Crystal record: HfZr5P2As2 (Cm)

This crystal was modelled from Hf3PN (Cmcm; itself a constructed crystal) by replacing N by As, then replacing 83.3% of the Hf by Zr in an ordered pattern.

The geometry is from r2SCAN (our DFT code, 500 eV cutoff) under symmetry constraints. Values from the hybrid HSE06 (our DFT code), PBEsol (our DFT code) and the machine-learned potential PET-OMat-S follow a separate relaxation.

Computing times, on virtual CPUs of a shared AMD EPYC server
Method | k-points | One run
r2SCAN (our DFT code) | 9×9×4 | 4 min on 1 CPU
r2SCAN (VASP) | 9×9×4 | not given
PBEsol (our DFT code) | 9×9×4 | 2.5 min on 1 CPU
r2SCAN+D3(BJ)+SOC (our DFT code) | 9×9×4 | 4.1 min on 6 CPUs
MS0 (VASP) | 9×9×4 | not given
HISS (our DFT code) | 9×9×4 | 2.5 min on 12 CPUs
HSE06 (our DFT code) | 9×9×4 | 2.4 min on 12 CPUs
PET-OMat-S | n/a | under 1 s on 1 CPU
One run is the wall time to compute the 10-atom cell from scratch, at fixed geometry with those k-points, plus any analysis of its bands, orbitals and charges, which differs between methods.

The formation energy's elemental references include orthorhombic P. HSE06 tends to make a metal's bands too wide and its moments too large, so a GGA is often nearer to measurement. The density of states is a broadened average over interpolated bands, and can be 20% or more from the value at the Fermi level itself.

The crystal is monoclinic (Cm). Its primitive cell in fractional coordinates:
a, b, c = 6.377, 6.377, 9.105 Å; α, β, γ = 90.36°, 89.64°, 147.09°
As 0.9982 0.0018 0.9988
As 0.0004 0.9996 0.4997
P 0.2584 0.7416 0.2441
P 0.7432 0.2568 0.7577
Zr 0.9106 0.0894 0.2503
Zr 0.0894 0.9106 0.7497
Zr 0.6518 0.3482 0.0657
Zr 0.349 0.651 0.5719
Zr 0.6522 0.3478 0.4292
Hf 0.3469 0.6531 0.9328

Formation energy (eV/atom): r2SCAN gives −1.075, HSE06 gives −1.092, PBEsol gives −1.011, PET-OMat-S gives −0.959
Volume per atom (Å³): r2SCAN gives 20.12, HSE06 gives 19.87, PBEsol gives 19.53, PET-OMat-S gives 20.21
Bulk modulus (GPa): PET-OMat-S gives 121
Density of states within 0.4 eV of E_F (states/eV per atom): r2SCAN gives 0.54, HSE06 gives 0.39, PBEsol gives 0.62

It has no band gap in r2SCAN, and the states at the Fermi level are mainly Zr d. It has none in HISS or HSE06 either.

At 0 K, PET-OMat-S finds no imaginary vibration in a supercell of 80 atoms. Its r2SCAN energy of mixing from Hf3PAs and Zr3PAs in the Cmcm structure is +4 meV/atom.